Relaxed structures from a DFT study of interstitial C inside the layer in free-standing monolayer 2H-MoSe2

They can include metastable forms and reference structures, such as a clean host or a free molecule. Learned potentials proposed many of the starting structures, and made any amorphous part.

A slab (CMo36Se72, charge -1, net moment 1 μB), relaxed in HSE06:
109
Lattice="19.6876 0 0 -9.8438 17.05 0 0 0 19" pbc="T T F"
Se 6.562 1.896 7.849
Se 9.83 1.898 7.85
Se -1.64 4.803 7.792
Se 3.286 7.587 7.849
Se 13.132 7.577 7.846
Se -4.906 10.412 7.845
Se -1.636 10.419 7.846
Se 4.924 10.431 7.849
Se 11.509 10.399 7.848
Se 3.246 13.249 7.837
Se 9.927 13.214 7.805
Se -3.27 13.251 7.845
Se -0.012 13.254 7.846
Se -8.146 16.056 7.797
Se -1.649 16.098 7.848
Se 4.829 16.085 7.791
Se 0.032 1.906 7.865
Se 3.291 1.883 7.854
Se 13.099 1.9 7.851
Se 16.363 1.923 7.85
Se 1.641 4.748 7.854
Se 4.92 4.74 7.854
Se 8.199 4.744 7.851
Se 11.48 4.743 7.854
Se 14.765 4.75 7.854
Se -3.279 7.59 7.851
Se 0.007 7.592 7.851
Se 6.565 7.589 7.853
Se 9.845 7.583 7.85
Se 1.639 10.421 7.85
Se 8.21 10.434 7.859
Se -6.526 13.238 7.851
Se 6.551 13.296 7.885
Se 8.18 16.029 7.886
Se -4.906 16.092 7.851
Se 1.605 16.098 7.854
Mo 6.566 -0.001 9.5
Mo 9.819 0.003 9.5
Mo 13.089 0 9.5
C 18.024 0.933 9.5
Mo 4.927 2.839 9.5
Mo 8.196 2.848 9.5
Mo 11.466 2.847 9.5
Mo 1.67 2.856 9.5
Mo 14.729 2.862 9.5
Mo -1.645 3.002 9.5
Mo -3.264 5.7 9.5
Mo -0.014 5.7 9.5
Mo 3.282 5.696 9.5
Mo 6.561 5.691 9.5
Mo 9.839 5.691 9.5
Mo 13.126 5.695 9.5
Mo -4.918 8.527 9.5
Mo -1.636 8.534 9.5
Mo 1.646 8.531 9.5
Mo 4.922 8.535 9.5
Mo 8.209 8.533 9.5
Mo 11.496 8.514 9.5
Mo -6.537 11.346 9.5
Mo -3.271 11.36 9.5
Mo -0.005 11.365 9.5
Mo 3.274 11.367 9.5
Mo 6.555 11.37 9.5
Mo 9.887 11.355 9.5
Mo 8.339 14.088 9.5
Mo -8.157 14.188 9.5
Mo -4.897 14.195 9.5
Mo -1.644 14.202 9.5
Mo 1.615 14.192 9.5
Mo 4.82 14.247 9.5
Mo -9.71 16.96 9.5
Mo -6.553 17.021 9.5
Mo 6.367 17.002 9.5
Se 0.032 1.906 11.135
Se 3.291 1.883 11.145
Se 13.099 1.9 11.149
Se 16.363 1.923 11.15
Se 1.641 4.747 11.146
Se 4.92 4.74 11.146
Se 8.199 4.744 11.149
Se 11.48 4.743 11.146
Se 14.765 4.75 11.146
Se -3.279 7.59 11.15
Se 0.007 7.592 11.149
Se 6.565 7.589 11.147
Se 8.21 10.435 11.141
Se -6.526 13.238 11.149
Se 6.551 13.296 11.115
Se 8.181 16.029 11.114
Se -4.906 16.092 11.149
Se 1.605 16.098 11.146
Se 6.562 1.896 11.15
Se 9.83 1.898 11.15
Se -1.64 4.802 11.208
Se 3.286 7.587 11.151
Se 9.845 7.583 11.15
Se 13.132 7.577 11.154
Se -4.906 10.412 11.155
Se -1.636 10.419 11.155
Se 1.639 10.421 11.15
Se 4.924 10.431 11.151
Se 11.509 10.4 11.152
Se 3.246 13.249 11.163
Se 9.927 13.214 11.194
Se -3.27 13.251 11.155
Se -0.012 13.254 11.155
Se -8.146 16.056 11.202
Se -1.649 16.098 11.152
Se 4.829 16.085 11.209

A slab (CMo36Se72), relaxed in HSE06:
109
Lattice="19.6876 0 0 -9.8438 17.05 0 0 0 19" pbc="T T F"
Se 3.293 1.887 7.85
Se 6.567 1.893 7.846
Se 9.838 1.893 7.849
Se 8.201 4.736 7.849
Se -1.644 4.811 7.795
Se 3.281 7.583 7.849
Se 6.561 7.577 7.849
Se 9.84 7.576 7.849
Se 13.12 7.581 7.849
Se -4.921 10.419 7.847
Se -1.642 10.424 7.849
Se 1.635 10.42 7.85
Se 4.916 10.414 7.849
Se 11.485 10.413 7.846
Se -6.55 13.247 7.847
Se -3.276 13.256 7.845
Se -0.007 13.256 7.848
Se 9.854 13.251 7.848
Se -8.143 16.065 7.787
Se -4.905 16.095 7.847
Se -1.641 16.098 7.847
Se 4.855 16.064 7.794
Se 0.035 1.918 7.864
Se 13.11 1.887 7.857
Se 16.365 1.918 7.867
Se 4.92 4.737 7.851
Se 11.482 4.735 7.855
Se 1.638 4.753 7.853
Se 14.763 4.751 7.858
Se -3.287 7.595 7.854
Se 0.001 7.596 7.854
Se 8.199 10.417 7.851
Se 3.265 13.247 7.853
Se 6.545 13.251 7.853
Se 1.621 16.095 7.853
Se 8.199 16.058 7.863
Mo 6.571 -0.001 9.497
Mo 9.832 -0.001 9.501
C 18.045 0.948 9.501
Mo 4.93 2.836 9.497
Mo 8.201 2.842 9.499
Mo 11.472 2.836 9.503
Mo 1.673 2.861 9.498
Mo 14.729 2.861 9.506
Mo -1.642 3.01 9.503
Mo -3.27 5.704 9.505
Mo -0.016 5.704 9.503
Mo 3.281 5.694 9.5
Mo 6.562 5.683 9.499
Mo 9.839 5.683 9.5
Mo 13.121 5.694 9.503
Mo -1.643 8.539 9.504
Mo 1.644 8.533 9.503
Mo 4.921 8.524 9.501
Mo 8.201 8.523 9.499
Mo 11.48 8.523 9.499
Mo 14.757 8.534 9.502
Mo -3.281 11.367 9.5
Mo -0.005 11.367 9.502
Mo 3.275 11.356 9.502
Mo 6.551 11.359 9.5
Mo 9.849 11.36 9.497
Mo 13.127 11.357 9.497
Mo -8.182 14.209 9.495
Mo -4.911 14.2 9.497
Mo -1.643 14.205 9.5
Mo 1.626 14.199 9.502
Mo 4.896 14.209 9.502
Mo 8.2 14.167 9.497
Mo -9.701 16.966 9.498
Mo -6.554 17.026 9.495
Mo 3.269 17.026 9.503
Mo 6.415 16.966 9.502
Se 0.04 1.915 11.136
Se 3.294 1.885 11.144
Se 6.565 1.893 11.15
Se 16.368 1.915 11.14
Se 1.641 4.75 11.147
Se 4.921 4.734 11.146
Se 8.2 4.736 11.15
Se 11.48 4.736 11.149
Se 6.562 7.576 11.15
Se 8.201 10.418 11.146
Se 11.484 10.415 11.15
Se -6.551 13.248 11.146
Se 6.549 13.251 11.147
Se 9.856 13.251 11.145
Se -4.906 16.095 11.145
Se 8.202 16.055 11.134
Se 9.835 1.893 11.153
Se 13.107 1.886 11.151
Se -1.643 4.81 11.213
Se 14.761 4.752 11.152
Se -3.289 7.598 11.152
Se 0.002 7.597 11.153
Se 3.283 7.581 11.153
Se 9.839 7.577 11.15
Se 13.119 7.584 11.154
Se -4.923 10.422 11.153
Se -1.644 10.426 11.156
Se 1.635 10.421 11.155
Se 4.918 10.413 11.153
Se 3.265 13.247 11.152
Se -3.279 13.258 11.152
Se -0.009 13.257 11.155
Se -8.14 16.064 11.205
Se -1.644 16.098 11.152
Se 1.619 16.095 11.151
Se 4.857 16.064 11.211

A slab (CMo36Se72, charge +2), relaxed in rev-vdW-DF2:
109
Lattice="19.8217 0 0 -9.9108 17.1661 0 0 0 19" pbc="T T F"
Se -8.09 16.112 7.727
Se 0.003 1.863 7.846
Se 3.318 1.877 7.832
Se 6.607 1.905 7.821
Se 9.88 1.918 7.823
Se 13.14 1.935 7.82
Se 16.371 1.991 7.77
Se 1.63 4.739 7.826
Se -1.694 4.767 7.814
Se 4.941 4.761 7.827
Se 8.232 4.78 7.823
Se 11.516 4.793 7.821
Se 14.803 4.816 7.82
Se -3.316 7.628 7.822
Se -0.005 7.605 7.831
Se 3.299 7.617 7.826
Se 6.594 7.635 7.823
Se 9.886 7.644 7.823
Se 13.188 7.648 7.823
Se -4.938 10.472 7.822
Se -1.635 10.473 7.826
Se 1.665 10.481 7.827
Se 4.962 10.497 7.826
Se 8.256 10.504 7.828
Se 11.562 10.488 7.821
Se -6.551 13.303 7.824
Se -3.267 13.328 7.821
Se 0.022 13.342 7.826
Se 3.32 13.365 7.831
Se 6.62 13.382 7.826
Se 9.943 13.351 7.832
Se -4.887 16.185 7.824
Se -1.629 16.203 7.822
Se 1.646 16.221 7.823
Se 4.935 16.247 7.815
Se 8.298 16.229 7.846
Mo 9.912 0.008 9.5
Mo 13.189 0.03 9.5
Mo 16.435 0.121 9.5
C 18.467 0.782 9.5
Mo 1.652 2.825 9.5
Mo 4.954 2.848 9.5
Mo 8.237 2.872 9.5
Mo 11.513 2.888 9.5
Mo 14.778 2.91 9.5
Mo 18.022 2.871 9.5
Mo -0.029 5.683 9.5
Mo 3.282 5.705 9.5
Mo 6.586 5.728 9.5
Mo 9.877 5.74 9.5
Mo 13.164 5.749 9.5
Mo 16.478 5.726 9.5
Mo -1.656 8.564 9.5
Mo 1.652 8.567 9.5
Mo 4.949 8.585 9.5
Mo 8.241 8.595 9.5
Mo 11.54 8.593 9.5
Mo 14.858 8.575 9.5
Mo -6.589 11.412 9.5
Mo -3.285 11.425 9.5
Mo 0.016 11.433 9.5
Mo 3.317 11.449 9.5
Mo 9.92 11.449 9.5
Mo 6.61 11.468 9.5
Mo -8.189 14.279 9.5
Mo -4.91 14.276 9.5
Mo -1.628 14.295 9.5
Mo 1.665 14.315 9.5
Mo 4.973 14.347 9.5
Mo 8.289 14.32 9.5
Mo -9.587 16.977 9.5
Mo -6.552 17.115 9.5
Mo -3.269 17.162 9.5
Se 0.003 1.863 11.154
Se 3.318 1.877 11.168
Se 6.607 1.905 11.179
Se 9.88 1.918 11.177
Se 13.14 1.935 11.181
Se 16.371 1.991 11.231
Se 1.63 4.739 11.174
Se -1.694 4.767 11.186
Se 4.94 4.761 11.173
Se 8.232 4.78 11.177
Se 11.516 4.793 11.18
Se 14.803 4.816 11.181
Se -3.316 7.628 11.178
Se -0.005 7.605 11.169
Se 3.299 7.617 11.174
Se 6.593 7.635 11.177
Se 9.886 7.644 11.177
Se 13.188 7.648 11.178
Se -4.938 10.472 11.178
Se -1.635 10.473 11.174
Se 1.665 10.481 11.173
Se 4.962 10.497 11.174
Se 8.256 10.504 11.173
Se 11.562 10.489 11.179
Se -6.551 13.303 11.176
Se -3.267 13.328 11.179
Se 0.022 13.342 11.175
Se 3.32 13.365 11.169
Se 6.62 13.382 11.174
Se 9.943 13.351 11.168
Se -4.887 16.185 11.176
Se -1.629 16.203 11.178
Se 1.645 16.22 11.178
Se 4.935 16.247 11.186
Se 8.298 16.229 11.154
Se -8.09 16.113 11.273

A slab (CMo36Se72, charge +1, net moment 1 μB), relaxed in rev-vdW-DF2:
109
Lattice="19.8217 0 0 -9.9108 17.1661 0 0 0 19" pbc="T T F"
Se -8.135 16.141 7.744
Se 0.017 1.894 7.836
Se 3.316 1.888 7.833
Se 6.61 1.907 7.824
Se 9.893 1.913 7.825
Se 13.169 1.918 7.825
Se 16.417 1.966 7.805
Se -1.674 4.801 7.79
Se 1.641 4.759 7.83
Se 4.949 4.765 7.83
Se 8.246 4.775 7.826
Se 11.539 4.782 7.827
Se 14.834 4.802 7.826
Se -3.31 7.638 7.827
Se 0.001 7.624 7.832
Se 3.304 7.625 7.827
Se 6.602 7.633 7.826
Se 9.899 7.637 7.826
Se 13.201 7.642 7.825
Se -4.943 10.482 7.825
Se -1.641 10.484 7.826
Se 1.659 10.487 7.827
Se 4.959 10.493 7.827
Se 8.259 10.498 7.83
Se 11.565 10.489 7.824
Se -6.569 13.32 7.827
Se -3.28 13.338 7.824
Se 0.011 13.345 7.826
Se 3.309 13.354 7.832
Se 6.61 13.366 7.83
Se 9.934 13.351 7.832
Se -4.909 16.195 7.827
Se -1.638 16.206 7.824
Se 1.641 16.214 7.826
Se 4.916 16.216 7.79
Se 8.28 16.206 7.836
Mo 6.632 -0.001 9.501
Mo 9.908 0.005 9.501
Mo 13.199 0.004 9.501
Mo 16.408 0.003 9.5
C 18.346 0.851 9.501
Mo 1.661 2.848 9.5
Mo 4.959 2.852 9.501
Mo 8.248 2.868 9.501
Mo 11.532 2.874 9.501
Mo 14.798 2.901 9.501
Mo 18.113 2.955 9.501
Mo -0.023 5.707 9.501
Mo 3.294 5.718 9.501
Mo 6.598 5.726 9.501
Mo 9.893 5.733 9.501
Mo 13.188 5.743 9.501
Mo 16.507 5.734 9.501
Mo -1.652 8.58 9.501
Mo 1.656 8.578 9.501
Mo 4.954 8.584 9.501
Mo 8.251 8.59 9.501
Mo 11.552 8.59 9.501
Mo 14.861 8.584 9.501
Mo -6.593 11.424 9.501
Mo -3.291 11.435 9.501
Mo 0.009 11.439 9.501
Mo 3.31 11.443 9.501
Mo 9.92 11.446 9.501
Mo 6.607 11.455 9.501
Mo -8.208 14.295 9.5
Mo -4.924 14.287 9.501
Mo -1.637 14.299 9.501
Mo 1.654 14.308 9.501
Mo 4.957 14.333 9.501
Mo 8.276 14.304 9.5
Mo -9.662 17.023 9.5
Mo -6.572 17.127 9.5
Se 0.017 1.893 11.164
Se 3.316 1.888 11.168
Se 6.61 1.907 11.177
Se 9.893 1.913 11.177
Se 13.169 1.918 11.177
Se 16.417 1.966 11.196
Se -1.674 4.801 11.212
Se 1.641 4.758 11.171
Se 4.949 4.765 11.172
Se 8.246 4.775 11.176
Se 11.539 4.782 11.176
Se 14.834 4.802 11.177
Se -3.31 7.638 11.176
Se 0.001 7.624 11.17
Se 3.304 7.625 11.175
Se 6.602 7.633 11.176
Se 9.899 7.638 11.176
Se 13.201 7.643 11.177
Se -4.943 10.482 11.178
Se -1.641 10.484 11.176
Se 1.659 10.487 11.175
Se 4.96 10.493 11.175
Se 8.259 10.499 11.172
Se 11.565 10.489 11.177
Se -6.569 13.32 11.174
Se -3.28 13.338 11.178
Se 0.011 13.346 11.176
Se 3.309 13.354 11.17
Se 6.611 13.366 11.171
Se 9.934 13.351 11.168
Se -4.909 16.196 11.174
Se -1.638 16.206 11.178
Se 1.641 16.214 11.176
Se 4.916 16.216 11.212
Se 8.28 16.206 11.164
Se -8.135 16.142 11.256

A slab (CMo36Se72), relaxed in rev-vdW-DF2:
109
Lattice="19.8217 0 0 -9.9108 17.1661 0 0 0 19" pbc="T T F"
Se 0.043 1.932 7.836
Se 3.319 1.901 7.83
Se 6.614 1.907 7.826
Se 9.906 1.907 7.826
Se 13.2 1.901 7.83
Se 16.476 1.933 7.836
Se -1.652 4.838 7.767
Se 1.654 4.785 7.83
Se 4.957 4.769 7.831
Se 8.26 4.77 7.828
Se 11.562 4.77 7.831
Se 14.865 4.785 7.83
Se -3.307 7.648 7.829
Se 0.005 7.647 7.829
Se 3.307 7.635 7.826
Se 6.609 7.629 7.828
Se 9.911 7.629 7.828
Se 13.213 7.635 7.826
Se -4.951 10.493 7.825
Se -1.651 10.497 7.825
Se 1.65 10.493 7.825
Se 4.953 10.486 7.826
Se 8.26 10.49 7.831
Se 11.567 10.486 7.826
Se -6.593 13.339 7.829
Se -3.297 13.349 7.825
Se -0.004 13.349 7.825
Se 3.291 13.34 7.829
Se 6.595 13.343 7.83
Se 9.925 13.342 7.83
Se -8.197 16.177 7.767
Se -4.937 16.207 7.829
Se -1.651 16.209 7.825
Se 1.635 16.207 7.829
Se 4.896 16.178 7.768
Se 8.26 16.164 7.836
Mo 6.618 0 9.5
Mo 9.902 0.001 9.501
C 18.172 0.954 9.5
Mo 1.688 2.882 9.5
Mo 4.966 2.858 9.5
Mo 8.26 2.863 9.501
Mo 11.553 2.858 9.501
Mo 14.831 2.882 9.5
Mo -1.651 3.029 9.5
Mo -3.289 5.74 9.5
Mo -0.014 5.74 9.5
Mo 3.306 5.733 9.5
Mo 6.61 5.723 9.501
Mo 9.91 5.723 9.501
Mo 13.213 5.733 9.501
Mo -4.96 8.592 9.501
Mo -1.651 8.597 9.501
Mo 1.658 8.592 9.501
Mo 4.958 8.583 9.501
Mo 8.26 8.581 9.501
Mo 11.562 8.583 9.501
Mo -6.601 11.435 9.5
Mo -3.301 11.446 9.501
Mo -0.001 11.445 9.501
Mo 3.3 11.436 9.501
Mo 6.6 11.438 9.501
Mo 9.92 11.437 9.5
Mo -8.235 14.309 9.5
Mo -4.943 14.298 9.5
Mo -1.651 14.303 9.501
Mo 1.641 14.299 9.501
Mo 4.934 14.309 9.5
Mo 8.26 14.264 9.5
Mo -9.763 17.082 9.5
Mo -6.598 17.145 9.5
Mo 3.296 17.145 9.501
Mo 6.463 17.083 9.5
Se 0.043 1.932 11.165
Se 3.319 1.9 11.17
Se 6.613 1.907 11.175
Se 9.906 1.907 11.175
Se 13.2 1.901 11.171
Se 16.476 1.933 11.165
Se -1.652 4.838 11.233
Se 1.654 4.785 11.171
Se 4.957 4.769 11.17
Se 8.26 4.77 11.174
Se 11.562 4.77 11.171
Se 14.866 4.785 11.171
Se -3.307 7.647 11.172
Se 0.005 7.647 11.172
Se 3.307 7.635 11.175
Se 6.609 7.629 11.174
Se 9.911 7.629 11.174
Se 13.213 7.635 11.175
Se -4.951 10.493 11.176
Se -1.651 10.497 11.176
Se 1.65 10.493 11.176
Se 4.953 10.486 11.175
Se 8.26 10.49 11.171
Se 11.567 10.486 11.175
Se -6.593 13.34 11.172
Se -3.298 13.349 11.176
Se -0.004 13.349 11.176
Se 3.291 13.34 11.172
Se 6.595 13.343 11.171
Se 9.925 13.343 11.17
Se -8.197 16.177 11.233
Se -4.937 16.207 11.172
Se -1.651 16.209 11.176
Se 1.635 16.207 11.172
Se 4.896 16.178 11.233
Se 8.26 16.163 11.164

A slab (CMo36Se72, charge -1, net moment 1 μB), relaxed in rev-vdW-DF2:
109
Lattice="19.8217 0 0 -9.9108 17.1661 0 0 0 19" pbc="T T F"
Se 0.039 1.936 7.835
Se 3.316 1.899 7.829
Se 6.609 1.907 7.827
Se 9.902 1.906 7.825
Se 13.197 1.896 7.835
Se 16.471 1.933 7.831
Se -1.653 4.831 7.759
Se 1.646 4.784 7.834
Se 4.957 4.767 7.827
Se 8.256 4.768 7.829
Se 11.559 4.768 7.829
Se 14.866 4.786 7.836
Se -3.311 7.647 7.83
Se 0 7.646 7.828
Se 3.303 7.631 7.829
Se 6.605 7.628 7.829
Se 9.907 7.628 7.829
Se 13.209 7.633 7.826
Se -4.952 10.49 7.822
Se -1.655 10.494 7.826
Se 1.646 10.491 7.826
Se 4.952 10.487 7.829
Se 8.259 10.486 7.826
Se 11.561 10.485 7.828
Se -6.598 13.337 7.832
Se -3.302 13.348 7.825
Se -0.008 13.349 7.825
Se 3.287 13.339 7.828
Se 6.589 13.345 7.833
Se 9.922 13.341 7.829
Se -8.205 16.179 7.766
Se -4.94 16.208 7.832
Se -1.653 16.206 7.821
Se 1.63 16.207 7.831
Se 4.899 16.178 7.761
Se 8.253 16.161 7.835
Mo 9.891 0.001 9.5
C 18.166 0.955 9.5
Mo 1.689 2.878 9.5
Mo 4.96 2.86 9.5
Mo 8.259 2.859 9.5
Mo 11.544 2.859 9.5
Mo 14.831 2.879 9.5
Mo -1.659 3.03 9.5
Mo -3.274 5.734 9.5
Mo -0.031 5.74 9.5
Mo 3.313 5.725 9.5
Mo 6.603 5.721 9.5
Mo 9.91 5.72 9.5
Mo 13.203 5.735 9.5
Mo -1.652 8.593 9.5
Mo 1.649 8.59 9.5
Mo 4.955 8.581 9.5
Mo 8.256 8.583 9.5
Mo 11.561 8.58 9.5
Mo 14.854 8.594 9.5
Mo -6.596 11.428 9.5
Mo -3.308 11.445 9.5
Mo -0.002 11.444 9.5
Mo 3.293 11.438 9.5
Mo 6.609 11.432 9.5
Mo 9.909 11.437 9.5
Mo -8.244 14.312 9.5
Mo -4.946 14.297 9.5
Mo -1.656 14.305 9.5
Mo 1.64 14.296 9.5
Mo 4.924 14.317 9.5
Mo 8.261 14.259 9.5
Mo -9.769 17.083 9.5
Mo -6.609 17.146 9.5
Mo 3.306 17.133 9.5
Mo 6.456 17.086 9.5
Mo -3.286 17.162 9.5
Se 0.039 1.935 11.165
Se 3.316 1.899 11.17
Se 6.609 1.907 11.172
Se 9.902 1.906 11.175
Se 13.197 1.896 11.165
Se 16.471 1.933 11.168
Se -1.653 4.831 11.241
Se 1.646 4.784 11.166
Se 4.957 4.767 11.173
Se 8.256 4.768 11.171
Se 11.559 4.768 11.171
Se 14.866 4.786 11.165
Se -3.311 7.647 11.17
Se 0 7.646 11.172
Se 3.303 7.631 11.171
Se 6.605 7.628 11.171
Se 9.907 7.628 11.172
Se 13.209 7.633 11.175
Se -4.952 10.49 11.178
Se -1.655 10.495 11.175
Se 1.646 10.491 11.174
Se 4.952 10.487 11.171
Se 8.259 10.486 11.174
Se 11.561 10.486 11.172
Se -6.598 13.337 11.167
Se -3.302 13.349 11.175
Se -0.008 13.349 11.175
Se 3.287 13.34 11.172
Se 6.59 13.345 11.167
Se 9.922 13.342 11.171
Se -8.205 16.179 11.233
Se -4.941 16.208 11.167
Se -1.653 16.206 11.179
Se 1.631 16.207 11.17
Se 4.899 16.178 11.239
Se 8.253 16.161 11.164
